Relaxed structures from a DFT study of the Si vacancy at the threading edge (a-type) dislocation in SiC (P63mc)

They can include metastable forms and reference structures, such as a clean host or a free molecule. Learned potentials proposed many of the starting structures, and made any amorphous part.

The defect in the perfect supercell (C240Si239, charge +1, net moment 1 μB), relaxed in r2SCAN:
479
Lattice="15.3883 -15.992 0 15.3883 15.992 0 0 0 10.0766" pbc="T T T"
Si 13.842 -13.323 0.004
Si 12.306 -10.657 0.001
Si 15.383 -10.651 -0.001
Si 7.693 -7.996 -0.001
Si 10.77 -7.994 0
Si 13.847 -7.99 0
Si 16.927 -7.992 -0.001
Si 20.006 -7.991 0
Si 12.31 -5.328 -0.001
Si 15.388 -5.328 -0.001
Si 18.466 -5.328 -0.001
Si 21.544 -5.328 0
Si 24.621 -5.33 0
Si 13.849 -2.664 -0.001
Si 16.927 -2.664 -0.001
Si 20.004 -2.664 0
Si 23.081 -2.665 0
Si 26.157 -2.666 0
Si 12.312 0.001 -0.001
Si 15.389 0.001 -0.001
Si 18.465 0.001 0
Si 21.541 0.001 0
Si 24.616 0 0
Si 27.689 0 0
Si 4.621 2.668 0.001
Si 13.85 2.665 -0.001
Si 16.927 2.665 0
Si 20.004 2.666 0
Si 23.08 2.666 0
Si 26.155 2.667 0.002
Si 6.159 5.333 0
Si 9.235 5.331 -0.001
Si 12.312 5.33 -0.001
Si 15.389 5.33 0
Si 18.466 5.33 0
Si 21.542 5.331 0
Si 24.618 5.332 0
Si 7.695 7.998 0
Si 10.772 7.995 0
Si 13.85 7.994 0
Si 16.928 7.994 -0.001
Si 20.005 7.995 -0.001
Si 12.309 10.658 0
Si 15.389 10.658 0
Si 18.467 10.658 -0.001
Si 13.845 13.321 -0.001
Si 16.927 13.323 0.001
C 13.847 -13.325 1.889
C 16.926 -13.317 1.888
C 12.309 -10.66 1.889
C 15.385 -10.657 1.887
C 18.468 -10.657 1.886
C 7.694 -7.996 1.888
C 10.771 -7.995 1.888
C 13.848 -7.994 1.888
C 16.927 -7.994 1.888
C 20.006 -7.994 1.888
C 6.156 -5.332 1.886
C 9.233 -5.33 1.887
C 12.31 -5.33 1.888
C 15.388 -5.33 1.888
C 18.466 -5.33 1.888
C 21.544 -5.33 1.888
C 24.621 -5.331 1.888
C 4.617 -2.669 1.881
C 7.694 -2.665 1.885
C 10.772 -2.665 1.887
C 13.849 -2.665 1.888
C 16.927 -2.665 1.888
C 20.005 -2.665 1.888
C 23.082 -2.665 1.888
C 26.159 -2.666 1.888
C 3.081 -0.002 1.882
C 6.159 0.001 1.881
C 9.234 0 1.886
C 12.311 0 1.887
C 15.388 0 1.888
C 18.466 0 1.888
C 21.543 0 1.888
C 24.619 0 1.889
C 27.694 0 1.887
C 30.768 -0.004 1.888
C 4.619 2.667 1.885
C 7.695 2.666 1.887
C 10.773 2.665 1.887
C 13.85 2.665 1.888
C 16.927 2.665 1.888
C 20.004 2.665 1.888
C 23.081 2.665 1.889
C 26.158 2.666 1.889
C 6.157 5.332 1.888
C 9.234 5.331 1.888
C 12.311 5.33 1.888
C 15.389 5.33 1.888
C 18.466 5.33 1.888
C 21.543 5.33 1.888
C 24.62 5.331 1.889
C 7.695 7.997 1.888
C 10.772 7.995 1.888
C 13.85 7.995 1.888
C 16.927 7.995 1.888
C 20.005 7.995 1.888
C 12.31 10.659 1.888
C 15.388 10.659 1.888
C 18.466 10.66 1.887
C 13.848 13.322 1.887
C 16.927 13.324 1.885
Si 15.386 -14.214 2.509
Si 13.847 -11.547 2.52
Si 16.927 -11.54 2.513
Si 9.232 -8.884 2.52
Si 12.309 -8.882 2.52
Si 15.387 -8.879 2.519
Si 18.467 -8.879 2.519
Si 21.545 -8.882 2.519
Si 7.694 -6.22 2.518
Si 10.771 -6.218 2.519
Si 13.848 -6.216 2.519
Si 16.927 -6.216 2.519
Si 20.005 -6.216 2.519
Si 23.082 -6.218 2.519
Si 6.157 -3.555 2.516
Si 9.233 -3.553 2.518
Si 12.31 -3.552 2.519
Si 15.388 -3.552 2.519
Si 18.465 -3.552 2.519
Si 21.543 -3.552 2.519
Si 24.62 -3.554 2.519
Si 1.538 -0.891 2.506
Si 4.623 -0.892 2.507
Si 7.696 -0.889 2.516
Si 10.773 -0.888 2.518
Si 13.85 -0.888 2.519
Si 16.927 -0.887 2.519
Si 20.003 -0.888 2.52
Si 23.08 -0.888 2.52
Si 26.155 -0.889 2.519
Si 29.229 -0.892 2.514
Si 3.079 1.778 2.506
Si 6.158 1.777 2.517
Si 9.235 1.777 2.518
Si 12.312 1.777 2.519
Si 15.389 1.777 2.519
Si 18.465 1.777 2.519
Si 21.542 1.777 2.52
Si 24.618 1.777 2.52
Si 27.695 1.777 2.52
Si 4.619 4.445 2.518
Si 7.696 4.443 2.519
Si 10.773 4.442 2.519
Si 13.85 4.442 2.519
Si 16.927 4.442 2.519
Si 20.004 4.442 2.52
Si 23.081 4.443 2.52
Si 26.157 4.444 2.52
Si 9.234 7.108 2.519
Si 12.311 7.107 2.519
Si 15.389 7.106 2.519
Si 18.466 7.106 2.519
Si 21.543 7.107 2.519
Si 10.771 9.772 2.519
Si 13.849 9.771 2.519
Si 16.928 9.771 2.519
Si 20.006 9.771 2.518
Si 12.308 12.436 2.519
Si 15.388 12.435 2.518
Si 18.467 12.436 2.517
C 15.388 -14.215 4.407
C 13.849 -11.55 4.414
C 16.928 -11.538 4.406
C 9.233 -8.885 4.414
C 12.31 -8.884 4.414
C 15.388 -8.882 4.413
C 18.467 -8.882 4.413
C 21.545 -8.883 4.413
C 7.695 -6.22 4.413
C 10.772 -6.219 4.413
C 13.849 -6.218 4.413
C 16.927 -6.218 4.413
C 20.005 -6.218 4.413
C 23.083 -6.219 4.414
C 6.156 -3.556 4.411
C 9.233 -3.554 4.412
C 12.311 -3.554 4.413
C 15.389 -3.554 4.413
C 18.466 -3.554 4.413
C 21.544 -3.553 4.414
C 24.621 -3.554 4.414
C 1.54 -0.892 4.4
C 4.625 -0.893 4.397
C 7.696 -0.888 4.411
C 10.773 -0.889 4.412
C 13.85 -0.889 4.413
C 16.927 -0.889 4.413
C 20.004 -0.889 4.414
C 23.081 -0.889 4.414
C 26.158 -0.889 4.414
C 29.229 -0.895 4.408
C 3.081 1.778 4.401
C 6.156 1.777 4.411
C 9.234 1.777 4.412
C 12.311 1.776 4.413
C 15.389 1.776 4.413
C 18.466 1.776 4.414
C 21.543 1.776 4.414
C 24.621 1.777 4.414
C 27.699 1.776 4.415
C 4.618 4.443 4.412
C 7.695 4.443 4.413
C 10.773 4.442 4.413
C 13.85 4.441 4.413
C 16.928 4.441 4.414
C 20.005 4.441 4.414
C 23.082 4.442 4.414
C 26.16 4.442 4.415
C 9.234 7.108 4.413
C 12.311 7.107 4.413
C 15.389 7.106 4.413
C 18.466 7.106 4.413
C 21.544 7.106 4.413
C 10.772 9.772 4.413
C 13.85 9.771 4.413
C 16.928 9.771 4.413
C 20.005 9.771 4.413
C 12.31 12.436 4.413
C 15.389 12.436 4.413
C 18.466 12.437 4.411
Si 13.849 -13.327 5.037
Si 16.932 -13.338 5.015
Si 12.308 -10.66 5.038
Si 15.387 -10.66 5.038
Si 18.47 -10.659 5.037
Si 7.694 -7.997 5.037
Si 10.77 -7.995 5.038
Si 13.848 -7.994 5.038
Si 16.927 -7.995 5.038
Si 20.007 -7.994 5.037
Si 6.156 -5.333 5.036
Si 9.233 -5.331 5.037
Si 12.31 -5.33 5.037
Si 15.388 -5.33 5.038
Si 18.466 -5.33 5.038
Si 21.545 -5.33 5.038
Si 24.622 -5.331 5.038
Si 4.618 -2.667 5.034
Si 7.695 -2.666 5.035
Si 10.772 -2.666 5.037
Si 13.849 -2.666 5.037
Si 16.927 -2.665 5.038
Si 20.005 -2.665 5.038
Si 23.082 -2.665 5.038
Si 26.16 -2.666 5.038
Si 0.013 0.001 5.016
Si 3.075 0.001 5.011
Si 6.157 -0.001 5.034
Si 9.235 -0.001 5.036
Si 12.312 -0.001 5.037
Si 15.389 -0.001 5.038
Si 18.465 0 5.038
Si 21.542 0 5.038
Si 24.619 0 5.038
Si 27.697 -0.001 5.039
Si 4.619 2.665 5.034
Si 7.697 2.665 5.036
Si 10.774 2.664 5.037
Si 13.85 2.664 5.037
Si 16.927 2.664 5.038
Si 20.004 2.665 5.038
Si 23.081 2.665 5.038
Si 26.158 2.666 5.039
Si 6.158 5.332 5.037
Si 9.235 5.33 5.037
Si 12.312 5.329 5.037
Si 15.389 5.329 5.037
Si 18.466 5.329 5.038
Si 21.543 5.33 5.038
Si 24.619 5.331 5.038
Si 7.696 7.996 5.038
Si 10.773 7.994 5.037
Si 13.851 7.993 5.037
Si 16.928 7.993 5.037
Si 20.005 7.994 5.037
Si 12.312 10.658 5.037
Si 15.39 10.657 5.037
Si 18.467 10.658 5.036
Si 13.851 13.322 5.037
Si 16.929 13.324 5.034
C 3.232 -0.09 6.847
C 13.843 -13.323 6.927
C 16.932 -13.126 6.858
C 12.307 -10.659 6.927
C 15.383 -10.65 6.925
C 18.473 -10.647 6.925
C 7.694 -7.997 6.926
C 10.771 -7.995 6.926
C 13.848 -7.992 6.926
C 16.927 -7.993 6.926
C 20.007 -7.991 6.925
C 6.157 -5.334 6.924
C 9.233 -5.33 6.925
C 12.31 -5.329 6.926
C 15.388 -5.33 6.926
C 18.466 -5.329 6.926
C 21.544 -5.329 6.926
C 24.622 -5.33 6.926
C 4.621 -2.675 6.923
C 7.695 -2.665 6.924
C 10.772 -2.665 6.925
C 13.85 -2.665 6.926
C 16.927 -2.665 6.926
C 20.005 -2.665 6.926
C 23.082 -2.665 6.926
C 26.159 -2.666 6.927
C 30.609 -0.103 6.859
C 6.165 0.001 6.923
C 9.237 0 6.924
C 12.312 0 6.925
C 15.389 0 6.926
C 18.466 0 6.926
C 21.542 0 6.926
C 24.617 -0.001 6.926
C 27.686 -0.001 6.926
C 4.625 2.671 6.923
C 7.698 2.667 6.925
C 10.774 2.665 6.925
C 13.85 2.665 6.926
C 16.927 2.665 6.926
C 20.004 2.665 6.926
C 23.081 2.665 6.927
C 26.156 2.667 6.927
C 6.16 5.334 6.926
C 9.235 5.332 6.926
C 12.312 5.33 6.926
C 15.389 5.329 6.926
C 18.466 5.329 6.926
C 21.543 5.33 6.926
C 24.619 5.331 6.927
C 7.696 7.998 6.926
C 10.772 7.996 6.926
C 13.85 7.994 6.926
C 16.928 7.993 6.926
C 20.005 7.994 6.926
C 12.309 10.658 6.926
C 15.388 10.656 6.926
C 18.467 10.657 6.925
C 13.842 13.315 6.926
C 16.927 13.316 6.923
Si 12.302 -12.434 7.56
Si 15.368 -12.438 7.572
Si 18.492 -12.436 7.57
Si 10.767 -9.771 7.559
Si 13.84 -9.767 7.56
Si 16.928 -9.771 7.559
Si 20.015 -9.766 7.56
Si 9.231 -7.107 7.557
Si 12.307 -7.105 7.558
Si 15.387 -7.106 7.558
Si 18.467 -7.105 7.558
Si 21.547 -7.105 7.558
Si 4.619 -4.451 7.556
Si 7.694 -4.443 7.556
Si 10.771 -4.442 7.557
Si 13.849 -4.441 7.558
Si 16.927 -4.441 7.558
Si 20.005 -4.441 7.558
Si 23.083 -4.442 7.558
Si 26.16 -4.444 7.559
Si 3.068 -1.791 7.561
Si 6.155 -1.778 7.554
Si 9.234 -1.778 7.556
Si 12.311 -1.777 7.557
Si 15.388 -1.777 7.558
Si 18.466 -1.777 7.558
Si 21.543 -1.777 7.558
Si 24.62 -1.777 7.559
Si 27.698 -1.779 7.56
Si 4.623 0.903 7.561
Si 7.702 0.89 7.556
Si 10.775 0.888 7.557
Si 13.851 0.888 7.557
Si 16.927 0.888 7.558
Si 20.003 0.888 7.558
Si 23.079 0.889 7.559
Si 26.15 0.892 7.561
Si 29.228 0.904 7.572
Si 6.164 3.557 7.557
Si 9.237 3.554 7.557
Si 12.312 3.552 7.557
Si 15.389 3.552 7.558
Si 18.466 3.553 7.558
Si 21.542 3.554 7.558
Si 24.617 3.555 7.559
Si 7.699 6.221 7.558
Si 10.774 6.218 7.558
Si 13.851 6.216 7.558
Si 16.928 6.216 7.558
Si 20.004 6.217 7.558
Si 23.08 6.219 7.558
Si 9.235 8.884 7.558
Si 12.312 8.88 7.558
Si 15.389 8.879 7.558
Si 18.467 8.88 7.557
Si 21.544 8.881 7.557
Si 13.85 11.537 7.561
Si 16.929 11.539 7.557
Si 15.4 14.191 7.571
C 4.617 -4.446 9.449
C 3.076 -1.783 9.447
C 6.155 -1.776 9.448
C 4.621 0.893 9.447
C 7.698 0.89 9.449
C 12.307 -12.436 9.454
C 15.379 -12.429 9.455
C 18.472 -12.43 9.454
C 10.769 -9.771 9.453
C 13.845 -9.768 9.453
C 16.927 -9.771 9.452
C 20.009 -9.768 9.452
C 9.232 -7.107 9.452
C 12.309 -7.105 9.452
C 15.387 -7.106 9.452
C 18.466 -7.106 9.452
C 21.545 -7.106 9.452
C 7.694 -4.442 9.45
C 10.771 -4.441 9.451
C 13.849 -4.441 9.452
C 16.927 -4.441 9.452
C 20.005 -4.441 9.452
C 23.083 -4.441 9.452
C 26.16 -4.443 9.452
C 9.233 -1.776 9.45
C 12.311 -1.776 9.451
C 15.388 -1.777 9.452
C 18.466 -1.777 9.452
C 21.543 -1.777 9.452
C 24.621 -1.776 9.453
C 27.698 -1.777 9.453
C 10.773 0.889 9.451
C 13.85 0.888 9.451
C 16.927 0.888 9.452
C 20.004 0.889 9.452
C 23.08 0.889 9.453
C 26.154 0.89 9.453
C 29.226 0.892 9.454
C 6.158 3.556 9.451
C 9.235 3.555 9.451
C 12.312 3.554 9.451
C 15.389 3.553 9.452
C 18.466 3.553 9.452
C 21.542 3.554 9.452
C 24.619 3.555 9.453
C 7.696 6.22 9.451
C 10.773 6.219 9.451
C 13.85 6.218 9.452
C 16.927 6.218 9.452
C 20.004 6.219 9.452
C 23.081 6.219 9.452
C 9.234 8.885 9.452
C 12.311 8.883 9.452
C 15.389 8.882 9.452
C 18.466 8.883 9.451
C 21.543 8.884 9.451
C 13.849 11.545 9.452
C 16.927 11.547 9.451
C 15.386 14.207 9.454
C 1.528 0.896 9.631
Si 16.924 -13.302 10.064
Si 18.469 -10.653 10.075
Si 6.156 -5.332 10.075
Si 9.232 -5.33 10.075
Si 4.618 -2.669 10.071
Si 7.695 -2.665 10.074
Si 10.772 -2.664 10.075
Si 3.091 -0.007 10.056
Si 6.16 0.001 10.071
Si 9.236 0.001 10.075
Si 30.755 -0.009 10.064
Si 7.697 2.666 10.075
Si 10.774 2.666 10.075

The defect in the perfect supercell (C240Si239, charge +1, net moment 1 μB), relaxed in r2SCAN:
479
Lattice="15.3883 -15.992 0 15.3883 15.992 0 0 0 10.0766" pbc="T T T"
Si 13.86 -13.31 0.006
Si 16.915 -13.302 0.013
Si 18.465 -10.649 0
Si 20.004 -7.992 -0.001
Si 6.159 -5.332 -0.001
Si 4.623 -2.669 0
Si 7.697 -2.666 -0.001
Si 10.773 -2.664 -0.001
Si 3.085 -0.016 0.017
Si 6.162 -0.003 0.002
Si 9.235 0 -0.001
Si 12.311 0.001 -0.001
Si 27.691 -0.017 0.007
Si 4.615 2.667 0
Si 7.694 2.666 -0.001
Si 10.772 2.666 -0.001
Si 13.85 2.666 -0.001
Si 6.155 5.332 -0.001
Si 9.232 5.33 -0.001
Si 12.31 5.331 -0.001
Si 15.388 5.331 -0.001
Si 18.466 5.331 -0.001
Si 10.769 7.994 -0.001
Si 13.849 7.995 -0.001
Si 16.928 7.995 0
Si 20.007 7.994 -0.001
Si 12.301 10.656 0.001
Si 15.387 10.662 0
Si 18.473 10.657 0.002
Si 13.824 13.324 0.014
Si 16.945 13.329 0.017
C 13.852 -13.322 1.887
C 16.93 -13.318 1.891
C 12.31 -10.659 1.885
C 15.389 -10.656 1.885
C 18.467 -10.657 1.887
C 7.695 -7.997 1.887
C 10.772 -7.995 1.886
C 13.849 -7.993 1.886
C 16.927 -7.993 1.887
C 20.005 -7.994 1.887
C 6.157 -5.333 1.888
C 9.234 -5.331 1.887
C 12.31 -5.33 1.887
C 15.388 -5.329 1.887
C 18.465 -5.329 1.887
C 21.542 -5.331 1.887
C 24.619 -5.333 1.887
C 4.62 -2.668 1.888
C 7.696 -2.666 1.888
C 10.772 -2.665 1.887
C 13.849 -2.664 1.887
C 16.926 -2.664 1.887
C 20.003 -2.665 1.887
C 23.08 -2.666 1.886
C 26.156 -2.669 1.886
C 3.086 -0.004 1.894
C 6.16 -0.001 1.888
C 9.235 0 1.888
C 12.311 0 1.887
C 15.388 0 1.887
C 18.465 0 1.887
C 21.542 0 1.886
C 24.619 -0.002 1.886
C 27.696 -0.005 1.887
C 4.616 2.665 1.887
C 7.694 2.665 1.887
C 10.772 2.665 1.887
C 13.849 2.665 1.887
C 16.927 2.665 1.887
C 20.005 2.665 1.887
C 23.083 2.665 1.886
C 26.162 2.664 1.884
C 6.155 5.331 1.887
C 9.232 5.33 1.887
C 12.31 5.33 1.887
C 15.388 5.33 1.887
C 18.466 5.33 1.887
C 21.544 5.329 1.887
C 24.622 5.33 1.886
C 7.693 7.995 1.887
C 10.77 7.994 1.887
C 13.849 7.995 1.887
C 16.927 7.995 1.888
C 20.006 7.994 1.887
C 12.307 10.657 1.888
C 15.388 10.66 1.887
C 18.469 10.657 1.888
C 13.843 13.319 1.892
C 16.935 13.32 1.894
C 0.01 -0.006 2.081
Si 15.392 -14.198 2.512
Si 13.849 -11.542 2.517
Si 16.928 -11.54 2.52
Si 9.234 -8.885 2.518
Si 12.31 -8.881 2.518
Si 15.388 -8.879 2.518
Si 18.466 -8.88 2.519
Si 21.542 -8.884 2.519
Si 7.696 -6.22 2.519
Si 10.772 -6.218 2.518
Si 13.849 -6.216 2.518
Si 16.926 -6.216 2.518
Si 20.003 -6.217 2.518
Si 23.079 -6.22 2.519
Si 6.16 -3.556 2.52
Si 9.235 -3.554 2.519
Si 12.311 -3.552 2.519
Si 15.388 -3.552 2.518
Si 18.465 -3.552 2.518
Si 21.541 -3.553 2.518
Si 24.616 -3.556 2.518
Si 1.56 -0.901 2.521
Si 4.625 -0.892 2.522
Si 7.698 -0.889 2.52
Si 10.773 -0.888 2.519
Si 13.85 -0.887 2.519
Si 16.926 -0.887 2.518
Si 20.003 -0.887 2.518
Si 23.079 -0.889 2.518
Si 26.153 -0.892 2.517
Si 29.224 -0.9 2.512
Si 3.079 1.778 2.519
Si 6.156 1.777 2.519
Si 9.234 1.777 2.519
Si 12.311 1.777 2.519
Si 15.388 1.778 2.519
Si 18.466 1.778 2.518
Si 21.543 1.777 2.518
Si 24.621 1.777 2.517
Si 27.7 1.777 2.514
Si 4.616 4.444 2.519
Si 7.694 4.442 2.519
Si 10.771 4.442 2.519
Si 13.849 4.442 2.519
Si 16.927 4.442 2.519
Si 20.005 4.442 2.518
Si 23.083 4.442 2.518
Si 26.161 4.443 2.517
Si 9.231 7.106 2.519
Si 12.31 7.107 2.519
Si 15.388 7.107 2.519
Si 18.467 7.106 2.519
Si 21.545 7.106 2.519
Si 10.768 9.77 2.519
Si 13.848 9.771 2.519
Si 16.928 9.771 2.519
Si 20.008 9.769 2.52
Si 12.302 12.432 2.521
Si 15.389 12.436 2.519
Si 18.474 12.432 2.522
C 15.39 -14.209 4.418
C 13.85 -11.545 4.408
C 16.928 -11.544 4.411
C 9.234 -8.885 4.412
C 12.311 -8.883 4.412
C 15.388 -8.881 4.412
C 18.466 -8.882 4.412
C 21.542 -8.885 4.413
C 7.696 -6.221 4.413
C 10.773 -6.219 4.412
C 13.849 -6.217 4.412
C 16.927 -6.217 4.412
C 20.004 -6.218 4.412
C 23.08 -6.22 4.412
C 6.158 -3.556 4.414
C 9.235 -3.555 4.413
C 12.311 -3.553 4.413
C 15.388 -3.553 4.412
C 18.465 -3.553 4.412
C 21.542 -3.554 4.412
C 24.618 -3.556 4.412
C 1.549 -0.895 4.424
C 4.622 -0.892 4.413
C 7.697 -0.89 4.414
C 10.773 -0.889 4.413
C 13.85 -0.888 4.413
C 16.927 -0.888 4.412
C 20.004 -0.888 4.412
C 23.08 -0.889 4.412
C 26.155 -0.892 4.409
C 29.233 -0.894 4.418
C 3.078 1.776 4.412
C 6.155 1.776 4.413
C 9.233 1.776 4.413
C 12.311 1.777 4.413
C 15.388 1.777 4.413
C 18.466 1.777 4.412
C 21.544 1.777 4.412
C 24.622 1.776 4.411
C 27.7 1.776 4.407
C 4.616 4.442 4.413
C 7.693 4.442 4.413
C 10.771 4.442 4.413
C 13.849 4.442 4.413
C 16.927 4.442 4.413
C 20.005 4.442 4.413
C 23.083 4.441 4.412
C 26.161 4.442 4.411
C 9.232 7.106 4.413
C 12.31 7.107 4.413
C 15.388 7.107 4.413
C 18.467 7.107 4.413
C 21.545 7.106 4.413
C 10.769 9.77 4.413
C 13.849 9.772 4.413
C 16.928 9.772 4.413
C 20.007 9.77 4.414
C 12.306 12.434 4.412
C 15.389 12.437 4.412
C 18.471 12.433 4.413
Si 13.848 -13.321 5.03
Si 16.929 -13.321 5.032
Si 12.31 -10.659 5.035
Si 15.388 -10.658 5.036
Si 18.467 -10.659 5.037
Si 7.695 -7.998 5.037
Si 10.772 -7.996 5.037
Si 13.849 -7.994 5.036
Si 16.927 -7.994 5.037
Si 20.005 -7.995 5.037
Si 6.158 -5.334 5.038
Si 9.234 -5.332 5.037
Si 12.311 -5.33 5.037
Si 15.388 -5.329 5.037
Si 18.465 -5.33 5.037
Si 21.542 -5.331 5.037
Si 24.619 -5.333 5.037
Si 4.621 -2.669 5.038
Si 7.697 -2.667 5.037
Si 10.773 -2.666 5.037
Si 13.849 -2.665 5.037
Si 16.926 -2.665 5.037
Si 20.003 -2.665 5.037
Si 23.08 -2.667 5.037
Si 26.156 -2.669 5.036
Si 0.002 -0.003 5.026
Si 3.086 -0.003 5.036
Si 6.159 -0.002 5.038
Si 9.235 -0.001 5.037
Si 12.311 0 5.037
Si 15.388 0 5.037
Si 18.465 0 5.037
Si 21.542 -0.001 5.037
Si 24.619 -0.002 5.035
Si 27.693 -0.003 5.03
Si 4.617 2.665 5.037
Si 7.695 2.664 5.037
Si 10.772 2.664 5.037
Si 13.85 2.664 5.037
Si 16.927 2.665 5.037
Si 20.005 2.664 5.037
Si 23.082 2.664 5.036
Si 26.161 2.664 5.035
Si 6.155 5.33 5.037
Si 9.233 5.329 5.037
Si 12.311 5.329 5.037
Si 15.389 5.329 5.037
Si 18.466 5.329 5.037
Si 21.544 5.329 5.037
Si 24.622 5.33 5.036
Si 7.693 7.994 5.037
Si 10.771 7.993 5.037
Si 13.85 7.994 5.037
Si 16.928 7.994 5.037
Si 20.006 7.993 5.037
Si 12.309 10.657 5.037
Si 15.389 10.659 5.037
Si 18.469 10.657 5.038
Si 13.846 13.32 5.032
Si 16.933 13.32 5.036
C 13.851 -13.319 6.911
C 16.925 -13.319 6.915
C 12.311 -10.659 6.923
C 15.388 -10.657 6.924
C 18.466 -10.659 6.925
C 7.695 -7.997 6.925
C 10.772 -7.995 6.925
C 13.849 -7.993 6.924
C 16.927 -7.993 6.925
C 20.004 -7.995 6.925
C 6.157 -5.332 6.926
C 9.234 -5.331 6.925
C 12.31 -5.329 6.925
C 15.388 -5.329 6.925
C 18.465 -5.329 6.925
C 21.542 -5.331 6.925
C 24.619 -5.332 6.925
C 4.618 -2.667 6.927
C 7.695 -2.666 6.926
C 10.772 -2.665 6.925
C 13.849 -2.664 6.925
C 16.926 -2.664 6.925
C 20.003 -2.665 6.925
C 23.08 -2.666 6.925
C 26.156 -2.668 6.924
C -0.001 0 6.936
C 3.082 -0.003 6.92
C 6.156 0 6.926
C 9.234 0 6.926
C 12.311 0 6.926
C 15.388 0.001 6.925
C 18.465 0.001 6.925
C 21.542 0 6.925
C 24.619 -0.001 6.924
C 27.693 -0.005 6.912
C 4.615 2.665 6.926
C 7.693 2.665 6.926
C 10.771 2.665 6.926
C 13.849 2.666 6.926
C 16.927 2.666 6.925
C 20.005 2.665 6.925
C 23.083 2.665 6.924
C 26.162 2.664 6.924
C 6.154 5.33 6.925
C 9.232 5.33 6.925
C 12.31 5.33 6.925
C 15.388 5.33 6.925
C 18.466 5.33 6.925
C 21.544 5.33 6.925
C 24.622 5.33 6.924
C 7.693 7.995 6.925
C 10.77 7.995 6.925
C 13.849 7.996 6.925
C 16.927 7.996 6.926
C 20.006 7.995 6.926
C 12.309 10.659 6.925
C 15.388 10.662 6.926
C 18.467 10.66 6.926
C 13.843 13.323 6.916
C 16.932 13.324 6.92
Si 1.542 0.892 7.545
Si 29.232 0.892 7.538
Si 15.386 14.209 7.546
Si 12.312 -12.438 7.553
Si 15.388 -12.436 7.551
Si 18.465 -12.437 7.555
Si 10.771 -9.772 7.555
Si 13.848 -9.77 7.555
Si 16.927 -9.77 7.556
Si 20.005 -9.772 7.556
Si 9.233 -7.108 7.557
Si 12.31 -7.106 7.556
Si 15.387 -7.106 7.556
Si 18.466 -7.106 7.556
Si 21.543 -7.108 7.556
Si 4.619 -4.445 7.557
Si 7.695 -4.443 7.557
Si 10.772 -4.442 7.557
Si 13.849 -4.441 7.557
Si 16.926 -4.441 7.556
Si 20.004 -4.442 7.556
Si 23.081 -4.443 7.556
Si 26.158 -4.445 7.556
Si 3.079 -1.779 7.554
Si 6.158 -1.778 7.557
Si 9.234 -1.777 7.557
Si 12.311 -1.777 7.557
Si 15.388 -1.776 7.557
Si 18.465 -1.777 7.557
Si 21.541 -1.777 7.556
Si 24.618 -1.778 7.555
Si 27.696 -1.779 7.551
Si 4.617 0.887 7.557
Si 7.696 0.888 7.557
Si 10.773 0.888 7.557
Si 13.849 0.888 7.557
Si 16.927 0.888 7.557
Si 20.004 0.888 7.556
Si 23.081 0.888 7.555
Si 26.16 0.886 7.554
Si 6.155 3.553 7.557
Si 9.233 3.553 7.557
Si 12.311 3.553 7.557
Si 15.388 3.553 7.557
Si 18.466 3.553 7.557
Si 21.544 3.553 7.556
Si 24.622 3.553 7.555
Si 7.694 6.218 7.557
Si 10.772 6.217 7.557
Si 13.85 6.217 7.557
Si 16.927 6.218 7.557
Si 20.005 6.217 7.557
Si 23.083 6.218 7.556
Si 9.232 8.882 7.557
Si 12.31 8.881 7.556
Si 15.389 8.883 7.557
Si 18.467 8.882 7.557
Si 21.545 8.882 7.557
Si 13.848 11.548 7.555
Si 16.929 11.548 7.557
C 12.309 -12.428 9.449
C 15.388 -12.426 9.447
C 10.77 -9.77 9.45
C 13.848 -9.767 9.449
C 16.927 -9.766 9.45
C 20.006 -9.77 9.45
C 24.616 -1.779 9.45
C 27.689 -1.784 9.447
C 23.079 0.888 9.45
C 26.152 0.885 9.449
C 1.702 0.991 9.393
C 29.079 0.981 9.378
C 24.622 3.553 9.45
C 15.382 14.022 9.394
C 18.47 -12.426 9.45
C 9.233 -7.107 9.451
C 12.309 -7.105 9.45
C 15.388 -7.104 9.45
C 18.466 -7.105 9.45
C 21.543 -7.107 9.45
C 4.62 -4.444 9.452
C 7.695 -4.443 9.451
C 10.772 -4.441 9.451
C 13.849 -4.44 9.451
C 16.926 -4.44 9.451
C 20.003 -4.441 9.45
C 23.08 -4.443 9.45
C 26.155 -4.446 9.45
C 3.083 -1.78 9.451
C 6.159 -1.778 9.452
C 9.234 -1.777 9.451
C 12.311 -1.776 9.451
C 15.388 -1.776 9.451
C 18.465 -1.776 9.451
C 21.541 -1.777 9.45
C 4.625 0.888 9.453
C 7.697 0.889 9.451
C 10.772 0.889 9.451
C 13.849 0.889 9.451
C 16.926 0.889 9.451
C 20.003 0.889 9.451
C 6.155 3.554 9.451
C 9.233 3.553 9.451
C 12.311 3.554 9.451
C 15.388 3.554 9.451
C 18.466 3.554 9.451
C 21.544 3.553 9.45
C 7.693 6.218 9.451
C 10.771 6.218 9.451
C 13.849 6.219 9.451
C 16.927 6.219 9.451
C 20.005 6.218 9.451
C 23.083 6.218 9.451
C 9.231 8.882 9.451
C 12.309 8.88 9.45
C 15.388 8.884 9.451
C 18.467 8.882 9.451
C 21.545 8.883 9.451
C 13.842 11.539 9.451
C 16.932 11.542 9.453
Si 12.309 -10.652 10.075
Si 15.387 -10.649 10.074
Si 7.695 -7.997 10.075
Si 10.771 -7.993 10.075
Si 13.848 -7.99 10.074
Si 16.926 -7.99 10.075
Si 9.234 -5.33 10.075
Si 12.31 -5.328 10.075
Si 15.387 -5.327 10.075
Si 18.465 -5.327 10.075
Si 21.541 -5.33 10.075
Si 24.616 -5.333 10.075
Si 13.849 -2.663 10.075
Si 16.926 -2.663 10.075
Si 20.002 -2.664 10.075
Si 23.077 -2.666 10.075
Si 26.15 -2.67 10.074
Si 15.388 0.001 10.075
Si 18.465 0.001 10.075
Si 21.541 0.001 10.075
Si 24.613 -0.003 10.075
Si 16.927 2.666 10.075
Si 20.004 2.666 10.075
Si 23.082 2.666 10.074
Si 26.161 2.665 10.073
Si 21.544 5.33 10.075
Si 24.621 5.331 10.074
Si 7.692 7.996 10.075
